Relaxed structures from a DFT study of interstitial H near the interface of Al2O3 on GaN(0001)

They can include metastable forms and reference structures, such as a clean host or a free molecule. Learned potentials proposed many of the starting structures, and made any amorphous part.

A periodic cell (Al52Ga75H5N75O79, charge -1), relaxed in r2SCAN:
286
Lattice="11.4785 0 0 -0.4415 11.47 0 -0.3313 -0.3754 23.6772" pbc="T T T"
N 7.866 5.502 0.02
N 0.798 10.092 0.037
N 8.746 2.456 0.094
N 2.536 4.004 0.076
N 10.964 4.789 0.112
N 6.97 8.562 0.141
N 6.538 0.176 0.219
N 0.345 1.687 0.181
N 4.75 6.267 0.158
N 1.69 7.073 0.24
N 3.91 9.37 0.189
N 10.053 7.837 0.279
N 9.166 10.886 0.276
Ga 5.165 1.491 0.682
Ga 2.16 2.197 0.715
Ga 7.361 3.74 0.666
Ga 8.303 0.726 0.835
Ga 10.483 3.008 0.758
Ga 4.322 4.47 0.756
Ga 1.238 5.251 0.789
Ga 9.583 6.008 0.794
Ga 6.558 6.758 0.762
Ga 3.486 7.576 0.821
Ga 0.344 8.36 0.842
Ga 5.675 9.832 0.829
Ga 2.549 10.632 0.753
Ga 10.972 11.344 0.808
Ga 8.693 9.082 0.89
N 7.402 3.73 2.647
N 8.287 0.672 2.748
N 5.189 1.452 2.666
N 2.111 2.208 2.678
N 10.507 2.974 2.696
N 4.323 4.491 2.712
N 1.256 5.274 2.715
N 9.617 6.014 2.729
N 6.524 6.801 2.706
N 2.541 10.629 2.713
N 10.956 11.383 2.745
N 3.441 7.57 2.752
N 0.352 8.333 2.772
N 8.73 9.083 2.808
N 5.65 9.858 2.759
Ga 8.728 2.469 3.342
Ga 7.836 5.508 3.338
Ga 6.511 0.189 3.37
Ga 3.434 0.946 3.354
Ga 0.344 1.713 3.387
Ga 5.663 3.224 3.358
Ga 2.562 3.983 3.365
Ga 10.966 4.755 3.356
Ga 4.768 6.278 3.361
Ga 1.678 7.049 3.396
Ga 10.057 7.784 3.418
Ga 6.959 8.571 3.409
Ga 3.872 9.363 3.377
Ga 0.793 10.117 3.414
Ga 9.181 10.879 3.404
N 6.506 0.175 5.316
N 3.425 0.946 5.31
N 0.321 1.723 5.339
N 8.723 2.384 5.254
N 5.691 3.236 5.312
N 2.574 3.983 5.321
N 11.039 4.773 5.264
N 7.798 5.566 5.251
N 4.749 6.299 5.312
N 1.676 7.061 5.341
N 6.962 8.602 5.349
N 3.865 9.364 5.326
N 9.19 10.855 5.348
N 10.056 7.761 5.361
N 0.778 10.109 5.354
Ga 8.287 0.657 5.949
Ga 4.35 4.494 5.93
Ga 6.523 6.806 5.94
Ga 11.384 -0.062 5.995
Ga 5.199 1.468 5.95
Ga 2.086 2.21 5.976
Ga 10.422 3.054 6.013
Ga 7.529 3.764 5.99
Ga 1.257 5.268 5.971
Ga 9.594 5.899 6.003
Ga 3.433 7.575 5.955
Ga 0.328 8.311 5.99
Ga 8.757 9.063 5.979
Ga 5.631 9.875 5.963
Ga 2.541 10.637 5.976
H 9.202 4.234 6.637
N 8.295 0.678 7.913
N 5.174 1.447 7.902
N 2.107 2.197 7.943
N 4.307 4.514 7.879
N 6.544 6.814 7.894
N 3.429 7.575 7.907
N 0.355 8.319 7.948
N 8.765 9.103 7.934
N 5.635 9.884 7.914
N 2.537 10.629 7.928
N -0.069 -0.101 7.956
N 10.555 2.922 8.007
N 7.369 3.728 7.964
N 1.214 5.261 7.955
N 9.62 6.073 7.979
Ga 8.742 2.465 8.548
Ga 5.614 3.229 8.526
Ga 2.564 3.981 8.537
Ga 4.773 6.299 8.487
Ga 6.982 8.616 8.514
Ga 3.867 9.364 8.54
Ga 6.517 0.21 8.556
Ga 3.429 0.931 8.582
Ga 0.366 1.656 8.646
Ga 10.893 4.748 8.581
Ga 7.852 5.524 8.561
Ga 1.675 7.053 8.572
Ga 10.073 7.815 8.605
Ga 0.795 10.083 8.61
Ga 9.194 10.891 8.576
N 4.78 6.323 10.416
N 6.486 0.255 10.511
N 3.402 0.926 10.545
N 8.738 2.452 10.499
N 5.617 3.252 10.461
N 2.596 3.978 10.507
N 7.811 5.537 10.536
N 6.99 8.669 10.453
N 3.855 9.377 10.485
N 9.217 10.893 10.531
N 10.875 4.748 10.572
N 1.697 7.031 10.566
N 10.074 7.77 10.566
N 0.806 10.022 10.582
N 0.354 1.627 10.651
Ga 1.221 5.218 11.005
Ga 10.479 2.927 11.138
Ga 7.387 3.721 11.051
Ga 4.369 4.563 11.074
Ga 6.51 6.872 11.069
Ga 3.488 7.589 11.085
Ga 8.773 9.12 11.098
Ga 5.633 9.927 11.06
Ga 8.279 0.672 11.185
Ga 5.142 1.521 11.184
Ga 2.126 2.214 11.202
Ga 2.54 10.614 11.205
Ga 9.535 6.027 11.271
Ga 0.344 8.243 11.258
Ga -0.509 11.27 11.301
H 8.301 0.6 12.72
O 1.117 5.031 12.844
O 6.573 7.392 12.839
O 7.315 3.373 12.885
O 4.767 4.785 12.923
O 3.873 7.514 12.894
O 9.065 8.975 12.934
O 5.332 10.005 12.88
O 4.777 1.938 12.972
O 1.847 2.456 13.046
O 10.405 3.005 13.09
O 9.03 6.143 13.143
O -0.25 10.703 13.1
O 2.557 10.842 13.095
O 0.228 7.859 13.175
Al 5.608 3.319 13.748
Al 8.132 7.679 13.658
Al 0.525 3.586 13.787
Al 5.288 8.391 13.804
Al 8.737 2.911 13.882
Al 4.024 6.073 13.921
Al 0.842 6.381 13.937
Al 4.167 10.907 13.941
Al 10.567 9.201 14.071
Al 1.133 11.141 14.299
Al 2.867 2.403 14.514
O 8.658 1.342 14.757
O -0.287 5.245 14.832
O 2.426 6.206 14.771
Al 9.342 5.747 14.913
O 6.964 8.628 14.858
O 5.544 0.469 15.02
O 4.125 3.61 15.003
O 4.245 9.428 14.975
O 5.079 6.865 15.067
O 9.656 7.634 15.111
O 0.423 0.793 15.163
O 3.055 0.751 15.224
O 6.647 2.985 15.238
O 8.977 4.026 15.185
O 0.721 9.638 15.241
O 9.447 10.251 15.224
Al 10.15 0.507 15.362
O 1.373 3.15 15.36
Al 7.028 1.183 15.595
O 7.528 5.949 15.658
Al 7.963 9.646 15.945
Al 6.5 7.325 16.126
Al 7.465 4.228 16.293
Al 4.504 0.846 16.504
Al 2.42 6.495 16.518
Al 0.635 1.975 16.626
Al -0.162 5.065 16.632
O 7.259 11.1 16.562
Al 4.352 3.968 16.73
Al 4.07 9.163 16.663
O 10.335 1.434 16.841
O 0.75 6.485 16.929
O 2.585 8.221 16.854
Al 0.983 9.12 16.896
O 9.729 5.833 16.963
Al 9.625 7.619 17.023
O 7.973 8.279 17.087
O 6.152 1.446 17.214
O 3.821 2.374 17.287
O 5.928 4.531 17.378
O 3.24 5.222 17.418
O 5.33 8.063 17.351
O 10.776 8.909 17.44
O -0.02 3.549 17.502
O 3.981 10.758 17.462
O 8.511 3.822 17.773
Al 9.577 2.466 18.02
Al 7.154 0.376 18.082
O 1.509 1.391 18.11
O 1.564 9.867 18.479
Al 9.065 5.366 18.695
O 8.502 1.199 18.756
Al 3.313 2.329 18.978
O 9.702 7.233 19.005
Al 5.074 7.685 19.066
Al 10.273 9.305 19.125
Al 1.536 -0.012 19.21
Al 5.898 4.647 19.209
O 2.137 3.682 19.334
O 8.682 10.129 19.34
O 5.91 10.804 19.254
O -0.625 11.023 19.316
Al 0.316 3.475 19.382
O 10.717 4.967 19.436
Al 2.934 5.323 19.374
O 4.652 6.02 19.423
O 3.751 8.821 19.423
Al 4.094 10.661 19.362
O 10.573 2.201 19.502
O 1.687 6.648 19.466
O 3.398 0.61 19.596
Al 9.867 0.507 19.675
O 4.81 3.28 19.671
O 7.543 5.218 19.703
Al 1.95 8.453 19.653
Al -0.185 6.671 19.81
O 6.504 8.101 19.933
Al 7.118 9.693 19.861
O 0.125 8.505 20.074
O 1.585 -0.272 21.14
O 6.737 2.094 21.326
O 0.545 3.631 21.303
O 3.051 5.132 21.297
O 3.981 10.628 21.325
O 9.326 0.631 21.404
O 3.404 2.287 21.541
O 5.811 4.779 21.517
O 10.789 6.321 21.547
O 2.046 8.66 21.471
Al 5.245 2.944 21.561
O 8.97 3.861 21.567
O 7.249 9.765 21.628
Al 3.167 0.462 21.689
Al 7.61 5.138 21.653
O 8.028 6.93 21.716
O 4.833 7.649 21.737
O 10.032 9.268 21.722
Al 0.482 9.599 21.772
Al 8.351 2.137 21.89
Al 2.24 3.644 21.873
Al 10.614 4.522 21.915
Al 6.638 8.076 21.888
Al 4.481 5.9 21.979
Al 3.67 9.01 22.018
Al 9.637 7.53 22.135
Al 8.772 10.481 22.14
H 0.003 1.282 22.837
H 6.23 -0.229 22.875
H 1.355 6.736 22.898
N 5.264 2.868 23.634
N 3.097 0.516 23.655

A periodic cell (Al52Ga75H5N75O79, charge -1), relaxed in r2SCAN:
286
Lattice="11.4785 0 0 -0.4415 11.47 0 -0.3313 -0.3754 23.6772" pbc="T T T"
N 7.858 5.505 0.033
N 0.791 10.088 0.019
N 8.731 2.461 0.098
N 2.524 4.012 0.074
N 10.953 4.798 0.116
N 6.544 0.173 0.222
N 0.332 1.695 0.169
N 4.746 6.271 0.172
N 1.688 7.061 0.243
N 6.961 8.561 0.151
N 3.907 9.368 0.184
N 10.038 7.84 0.281
N 9.152 10.893 0.274
Ga 5.168 1.49 0.66
Ga 2.156 2.198 0.693
Ga 7.352 3.745 0.675
Ga 2.544 10.63 0.736
Ga 10.467 3.019 0.754
Ga 4.307 4.473 0.761
Ga 1.224 5.244 0.81
Ga 9.573 6.012 0.805
Ga 6.553 6.758 0.781
Ga 3.479 7.581 0.83
Ga 0.341 8.353 0.819
Ga 5.666 9.834 0.837
Ga 10.965 11.342 0.786
Ga 8.302 0.736 0.855
Ga 8.683 9.093 0.893
N 5.207 1.454 2.633
N 2.112 2.204 2.647
N 10.486 2.992 2.69
N 7.392 3.74 2.667
N 4.299 4.495 2.717
N 1.228 5.258 2.746
N 9.605 6.024 2.749
N 6.525 6.797 2.736
N 0.35 8.314 2.742
N 2.54 10.626 2.684
N 10.958 11.378 2.715
N 8.298 0.697 2.777
N 3.434 7.573 2.761
N 8.723 9.104 2.811
N 5.643 9.863 2.768
Ga 3.449 0.944 3.313
Ga 0.341 1.714 3.329
Ga 5.638 3.222 3.335
Ga 6.515 0.194 3.372
Ga 8.724 2.494 3.37
Ga 2.541 3.96 3.386
Ga 10.937 4.755 3.388
Ga 7.836 5.507 3.365
Ga 4.755 6.279 3.37
Ga 1.669 7.041 3.4
Ga 10.057 7.81 3.393
Ga 6.955 8.581 3.418
Ga 3.856 9.374 3.398
Ga 0.794 10.101 3.377
Ga 9.199 10.897 3.423
N 3.509 0.956 5.227
N 0.281 1.758 5.24
N 6.545 0.184 5.319
N 8.719 2.484 5.324
N 5.647 3.243 5.292
N 2.528 3.939 5.339
N 10.93 4.77 5.339
N 7.84 5.526 5.315
N 4.748 6.293 5.321
N 1.665 7.016 5.345
N 10.046 7.805 5.34
N 3.841 9.383 5.343
N 0.768 10.023 5.281
N 6.964 8.6 5.357
N 9.229 10.898 5.365
Ga 5.208 1.456 5.933
Ga 4.291 4.49 5.929
Ga 0.033 -0.046 6.023
Ga 8.316 0.679 5.964
Ga 2.072 2.076 6.006
Ga 10.49 2.981 5.962
Ga 7.397 3.748 5.955
Ga 1.23 5.232 5.989
Ga 9.601 6.033 5.969
Ga 6.522 6.805 5.952
Ga 3.422 7.588 5.955
Ga 0.339 8.298 5.975
Ga 8.756 9.118 5.978
Ga 5.615 9.881 5.963
Ga 2.462 10.711 6.004
H 1.668 0.445 6.62
N 8.281 0.674 7.923
N 5.166 1.453 7.892
N 10.515 2.954 7.936
N 7.409 3.742 7.909
N 4.316 4.518 7.878
N 9.604 6.024 7.923
N 6.539 6.815 7.9
N 3.427 7.569 7.91
N 0.343 8.319 7.94
N 8.759 9.09 7.933
N 5.636 9.881 7.916
N 11.357 -0.105 8.008
N 2.103 2.251 8
N 1.212 5.271 7.968
N 2.563 10.599 7.98
Ga 8.736 2.453 8.538
Ga 5.627 3.232 8.504
Ga 4.768 6.301 8.488
Ga 6.978 8.617 8.514
Ga 6.5 0.208 8.553
Ga 3.407 0.932 8.586
Ga 0.353 1.667 8.63
Ga 2.574 4.004 8.562
Ga 10.904 4.748 8.574
Ga 7.84 5.53 8.557
Ga 1.672 7.066 8.572
Ga 10.066 7.795 8.583
Ga 3.875 9.351 8.558
Ga 0.789 10.096 8.615
Ga 9.17 10.88 8.598
N 5.627 3.257 10.438
N 4.78 6.324 10.417
N 6.478 0.254 10.51
N 8.735 2.458 10.483
N 2.602 3.994 10.532
N 7.811 5.537 10.524
N 10.067 7.758 10.546
N 6.987 8.666 10.453
N 3.859 9.37 10.507
N 3.396 0.93 10.555
N 0.34 1.642 10.643
N 10.872 4.747 10.558
N 1.693 7.036 10.568
N 0.797 10.023 10.592
N 9.198 10.891 10.554
Ga 7.388 3.723 11.049
Ga 1.219 5.225 11.007
Ga 10.471 2.931 11.14
Ga 4.377 4.564 11.075
Ga 6.508 6.873 11.068
Ga 3.486 7.585 11.094
Ga 8.768 9.111 11.097
Ga 5.634 9.925 11.065
Ga 8.267 0.678 11.185
Ga 5.138 1.526 11.175
Ga 2.119 2.223 11.201
Ga 2.537 10.615 11.207
Ga 9.533 6.023 11.269
Ga 0.337 8.245 11.253
Ga -0.518 11.277 11.296
H 8.283 0.654 12.721
O 1.09 5.037 12.843
O 6.578 7.382 12.839
O 7.315 3.385 12.881
O 4.773 4.787 12.923
O 3.874 7.505 12.901
O 9.069 8.966 12.931
O 5.348 9.995 12.888
O 4.789 1.949 12.957
O 1.833 2.463 13.051
O 10.39 3.008 13.088
O 9.031 6.135 13.138
O -0.255 10.715 13.101
O 2.56 10.844 13.104
O 0.22 7.865 13.173
Al 5.604 3.323 13.744
Al 8.136 7.673 13.661
Al 0.507 3.592 13.788
Al 5.292 8.377 13.806
Al 8.726 2.907 13.883
Al 4.018 6.064 13.928
Al 0.828 6.386 13.939
Al 4.173 10.887 13.935
Al 10.566 9.21 14.066
Al 1.129 11.153 14.302
Al 2.842 2.417 14.527
O 8.644 1.339 14.761
O -0.299 5.246 14.834
O 2.414 6.204 14.77
Al 9.334 5.74 14.913
O 6.961 8.619 14.858
O 5.521 0.471 15.017
O 4.11 3.618 15.002
O 4.246 9.417 14.976
O 5.076 6.854 15.071
O 9.646 7.627 15.11
O 0.407 0.8 15.162
O 3.026 0.769 15.239
O 6.638 2.984 15.234
O 8.971 4.019 15.188
O 0.713 9.647 15.241
O 9.437 10.248 15.222
Al 10.137 0.505 15.365
O 1.35 3.161 15.366
Al 7.011 1.179 15.591
O 7.523 5.943 15.656
Al 7.954 9.642 15.945
Al 6.496 7.319 16.128
Al 7.457 4.224 16.294
Al 4.484 0.849 16.502
Al 2.408 6.495 16.518
Al 0.62 1.973 16.629
Al -0.172 5.059 16.633
O 7.242 11.095 16.558
Al 4.343 3.973 16.731
Al 4.062 9.161 16.664
O 10.322 1.426 16.847
O 0.74 6.479 16.931
O 2.573 8.222 16.851
Al 0.974 9.128 16.895
O 9.72 5.83 16.967
Al 9.619 7.616 17.021
O 7.967 8.275 17.087
O 6.137 1.444 17.209
O 3.811 2.38 17.291
O 5.323 8.061 17.35
O 5.921 4.532 17.376
O 3.23 5.224 17.419
O 10.768 8.908 17.439
O -0.04 3.545 17.508
O 3.967 10.758 17.458
O 8.499 3.822 17.776
Al 9.568 2.467 18.023
Al 7.142 0.375 18.078
O 1.494 1.393 18.111
O 1.555 9.871 18.478
Al 9.056 5.366 18.698
O 8.489 1.199 18.754
Al 3.308 2.336 18.984
O 9.695 7.236 19.006
Al 5.067 7.684 19.065
Al 10.258 9.303 19.125
Al 1.522 -0.01 19.209
Al 5.89 4.65 19.206
O 5.899 10.803 19.25
O 2.126 3.686 19.338
O 8.667 10.13 19.339
O -0.64 11.021 19.314
Al 0.304 3.475 19.388
O 10.705 4.969 19.442
Al 2.926 5.327 19.375
O 4.644 6.02 19.418
O 3.742 8.82 19.415
Al 4.083 10.661 19.358
O 10.56 2.2 19.508
O 1.677 6.65 19.466
O 3.392 0.614 19.595
Al 1.942 8.454 19.65
Al 9.852 0.506 19.674
O 4.804 3.286 19.673
O 7.534 5.219 19.705
Al -0.195 6.673 19.812
O 6.495 8.1 19.934
Al 7.104 9.693 19.863
O 0.116 8.509 20.075
O 1.576 -0.271 21.131
O 6.726 2.099 21.327
O 0.533 3.636 21.306
O 3.045 5.14 21.3
O 3.973 10.627 21.317
O 9.309 0.633 21.404
O 3.394 2.295 21.536
O 5.802 4.785 21.524
O 2.04 8.661 21.466
Al 5.236 2.952 21.563
O 8.96 3.865 21.575
O 10.778 6.327 21.55
O 7.232 9.765 21.63
Al 3.161 0.464 21.676
Al 7.599 5.14 21.658
O 8.015 6.929 21.72
O 4.825 7.647 21.737
O 10.014 9.269 21.718
Al 0.473 9.598 21.76
Al 8.338 2.139 21.893
Al 2.23 3.652 21.872
Al 10.604 4.529 21.919
Al 6.626 8.076 21.894
Al 4.473 5.903 21.992
Al 3.663 9.01 22.014
Al 9.622 7.534 22.137
Al 8.755 10.483 22.139
H -0.02 1.298 22.825
H 6.256 -0.243 22.879
H 1.364 6.704 22.9
N 3.094 0.516 23.637
N 5.255 2.877 23.634

A periodic cell (Al52Ga75H5N75O79, net moment 1 μB), relaxed in r2SCAN:
286
Lattice="11.4785 0 0 -0.4415 11.47 0 -0.3313 -0.3754 23.6772" pbc="T T T"
N 7.854 5.506 0.014
N 0.795 10.086 0.018
N 8.737 2.462 0.103
N 2.527 4.008 0.059
N 10.95 4.79 0.12
N 6.962 8.557 0.14
N 6.53 0.172 0.206
N 0.333 1.692 0.186
N 4.747 6.268 0.156
N 1.686 7.071 0.23
N 3.905 9.367 0.18
N 10.045 7.843 0.274
N 9.154 10.886 0.261
Ga 7.339 3.749 0.639
Ga 5.157 1.486 0.658
Ga 2.167 2.197 0.672
Ga 4.309 4.473 0.738
Ga 2.544 10.629 0.733
Ga 8.291 0.721 0.811
Ga 10.471 3.014 0.758
Ga 1.234 5.253 0.767
Ga 9.563 6.019 0.773
Ga 6.55 6.756 0.761
Ga 3.482 7.577 0.808
Ga 0.343 8.359 0.821
Ga 5.667 9.829 0.817
Ga 10.964 11.328 0.766
Ga 8.681 9.085 0.873
N 2.13 2.208 2.643
N 7.367 3.751 2.636
N 8.275 0.673 2.739
N 5.186 1.446 2.651
N 4.3 4.497 2.701
N 1.245 5.278 2.71
N 9.593 6.04 2.721
N 6.525 6.793 2.721
N 3.438 7.568 2.745
N 2.538 10.626 2.699
N 10.951 11.358 2.709
N 10.496 2.978 2.75
N 0.353 8.331 2.758
N 8.719 9.097 2.797
N 5.645 9.855 2.753
Ga 3.438 0.935 3.336
Ga 0.396 1.66 3.278
Ga 8.652 2.472 3.271
Ga 5.624 3.221 3.324
Ga 2.548 3.981 3.349
Ga 10.954 4.821 3.298
Ga 7.832 5.508 3.348
Ga 6.498 0.181 3.358
Ga 4.76 6.278 3.353
Ga 1.679 7.054 3.388
Ga 10.055 7.818 3.384
Ga 6.953 8.572 3.399
Ga 3.867 9.36 3.366
Ga 0.798 10.108 3.398
Ga 9.177 10.886 3.384
N 6.516 0.179 5.31
N 3.42 0.938 5.3
N 0.363 1.674 5.269
N 8.675 2.455 5.254
N 5.637 3.226 5.287
N 2.533 3.981 5.313
N 10.947 4.791 5.281
N 7.85 5.516 5.303
N 4.758 6.289 5.308
N 1.663 7.039 5.338
N 10.062 7.808 5.337
N 6.968 8.587 5.343
N 3.864 9.356 5.319
N 0.781 10.109 5.345
N 9.188 10.886 5.337
Ga 10.47 2.972 5.389
Ga 5.186 1.447 5.947
Ga 7.391 3.748 5.949
Ga 4.31 4.501 5.927
Ga 6.528 6.796 5.949
Ga 11.388 -0.088 6.003
Ga 8.284 0.667 5.957
Ga 2.107 2.204 5.982
Ga 1.231 5.26 5.991
Ga 9.602 6.031 5.969
Ga 3.433 7.567 5.952
Ga 0.346 8.32 5.989
Ga 8.745 9.093 5.973
Ga 5.632 9.866 5.957
Ga 2.545 10.629 5.977
H 10.85 2.897 7.254
N 8.306 0.671 7.909
N 5.186 1.449 7.895
N 2.095 2.191 7.948
N 7.431 3.734 7.899
N 4.314 4.506 7.873
N 9.618 6.016 7.922
N 6.549 6.808 7.895
N 3.434 7.571 7.902
N 0.353 8.307 7.944
N 8.771 9.094 7.924
N 5.639 9.878 7.905
N 2.54 10.627 7.928
N -0.063 -0.093 7.964
N 1.219 5.255 7.964
N 10.568 2.944 8.23
Ga 5.64 3.233 8.508
Ga 4.774 6.297 8.492
Ga 6.984 8.613 8.517
Ga 3.872 9.36 8.544
Ga 6.519 0.196 8.555
Ga 3.441 0.926 8.592
Ga 8.709 2.435 8.578
Ga 2.575 3.971 8.562
Ga 7.85 5.527 8.568
Ga 1.689 7.056 8.583
Ga 10.07 7.795 8.594
Ga 0.803 10.07 8.625
Ga 9.203 10.878 8.591
Ga 10.929 4.816 8.666
Ga 0.428 1.596 8.764
N 5.647 3.255 10.434
N 4.79 6.318 10.416
N 6.999 8.664 10.449
N 6.504 0.244 10.5
N 8.749 2.448 10.509
N 2.611 3.967 10.524
N 7.827 5.533 10.53
N 10.078 7.753 10.549
N 3.863 9.374 10.486
N 9.23 10.887 10.538
N 3.416 0.924 10.55
N 10.888 4.758 10.617
N 1.708 7.026 10.569
N 0.812 10.014 10.592
N 0.375 1.616 10.718
Ga 1.248 5.217 11.039
Ga 7.402 3.723 11.069
Ga 4.391 4.556 11.078
Ga 6.519 6.87 11.073
Ga 3.499 7.586 11.093
Ga 8.78 9.109 11.099
Ga 5.643 9.92 11.062
Ga 8.288 0.66 11.198
Ga 5.17 1.517 11.169
Ga 10.488 2.926 11.177
Ga 2.55 10.611 11.219
Ga 2.16 2.209 11.26
Ga 9.539 6.03 11.307
Ga 0.349 8.232 11.266
Ga -0.502 11.252 11.338
H 8.302 0.589 12.73
O 6.585 7.39 12.837
O 4.831 1.923 12.943
O 7.327 3.382 12.892
O 4.777 4.776 12.924
O 1.131 5.032 12.867
O 3.882 7.505 12.896
O 9.079 8.965 12.931
O 5.346 9.996 12.879
O 1.853 2.469 13.09
O 10.401 3.008 13.109
O -0.242 10.698 13.122
O 2.564 10.85 13.106
O 9.025 6.138 13.156
O 0.229 7.854 13.179
Al 5.608 3.307 13.75
Al 8.138 7.681 13.67
Al 0.512 3.603 13.816
Al 5.296 8.381 13.809
Al 8.731 2.911 13.904
Al 4.029 6.064 13.926
Al 4.183 10.898 13.933
Al 0.847 6.386 13.956
Al 10.573 9.198 14.087
Al 1.14 11.148 14.323
Al 2.826 2.418 14.585
O 8.652 1.336 14.761
O -0.29 5.24 14.835
O 2.434 6.205 14.78
Al 9.339 5.744 14.929
O 6.968 8.624 14.861
O 5.529 0.472 15.022
O 4.12 3.604 15.007
O 4.252 9.422 14.971
O 5.088 6.858 15.065
O 9.658 7.632 15.116
O 0.414 0.798 15.178
O 6.651 2.983 15.238
O 8.982 4.022 15.204
O 0.721 9.637 15.249
O 9.442 10.246 15.229
O 3.03 0.758 15.25
Al 10.142 0.503 15.374
O 1.345 3.167 15.4
Al 7.019 1.179 15.598
O 7.531 5.946 15.665
Al 7.958 9.646 15.953
Al 6.502 7.321 16.131
Al 7.462 4.226 16.301
Al 4.494 0.842 16.508
Al 2.42 6.492 16.526
Al -0.163 5.055 16.637
O 7.249 11.1 16.565
Al 0.612 1.969 16.651
Al 4.352 3.967 16.736
Al 4.068 9.16 16.66
O 10.32 1.423 16.859
O 0.749 6.477 16.925
O 2.583 8.218 16.859
Al 0.982 9.118 16.903
O 9.731 5.832 16.97
Al 9.624 7.618 17.028
O 7.972 8.277 17.092
O 6.139 1.447 17.215
O 3.807 2.375 17.284
O 5.327 8.059 17.349
O 5.925 4.532 17.378
O 3.235 5.215 17.425
O 10.775 8.905 17.445
O -0.046 3.544 17.522
O 3.974 10.753 17.46
O 8.501 3.825 17.784
Al 9.565 2.469 18.032
Al 7.143 0.379 18.085
O 1.503 1.4 18.129
O 1.562 9.867 18.482
Al 9.059 5.367 18.7
O 8.487 1.201 18.765
Al 3.291 2.324 18.972
O 9.699 7.233 19.012
Al 5.071 7.681 19.062
Al 10.265 9.303 19.127
Al 1.527 -0.016 19.214
Al 5.89 4.646 19.207
O 2.124 3.683 19.349
O 8.675 10.13 19.347
O 5.902 10.8 19.25
O -0.634 11.021 19.314
Al 0.302 3.47 19.395
Al 2.928 5.323 19.373
O 4.646 6.018 19.425
O 3.748 8.816 19.423
Al 4.088 10.656 19.356
O 10.559 2.197 19.515
O 10.703 4.965 19.458
O 1.678 6.646 19.462
O 3.395 0.607 19.597
Al 1.948 8.449 19.649
Al 9.857 0.504 19.674
O 4.8 3.278 19.665
O 7.534 5.22 19.704
Al -0.189 6.67 19.814
O 6.501 8.093 19.929
Al 7.107 9.688 19.855
O 0.122 8.506 20.077
O 1.579 -0.277 21.134
O 6.729 2.091 21.334
O 0.53 3.624 21.312
O 3.043 5.138 21.295
O 3.98 10.625 21.318
O 9.317 0.632 21.407
O 3.397 2.287 21.535
Al 5.233 2.941 21.543
O 5.802 4.774 21.515
O 2.044 8.653 21.467
O 8.959 3.862 21.573
Al 7.599 5.139 21.639
O 10.789 6.324 21.557
O 7.233 9.762 21.625
Al 3.166 0.458 21.665
O 8.023 6.927 21.715
O 4.83 7.646 21.735
O 10.022 9.267 21.715
Al 0.478 9.591 21.752
Al 8.346 2.137 21.884
Al 2.233 3.645 21.85
Al 10.603 4.525 21.908
Al 6.631 8.072 21.88
Al 4.476 5.9 21.971
Al 3.668 9.007 22.005
Al 9.63 7.533 22.126
Al 8.759 10.477 22.122
H -0.03 1.306 22.841
H 6.222 -0.238 22.861
H 1.356 6.734 22.887
N 3.093 0.51 23.634
N 5.25 2.867 23.627
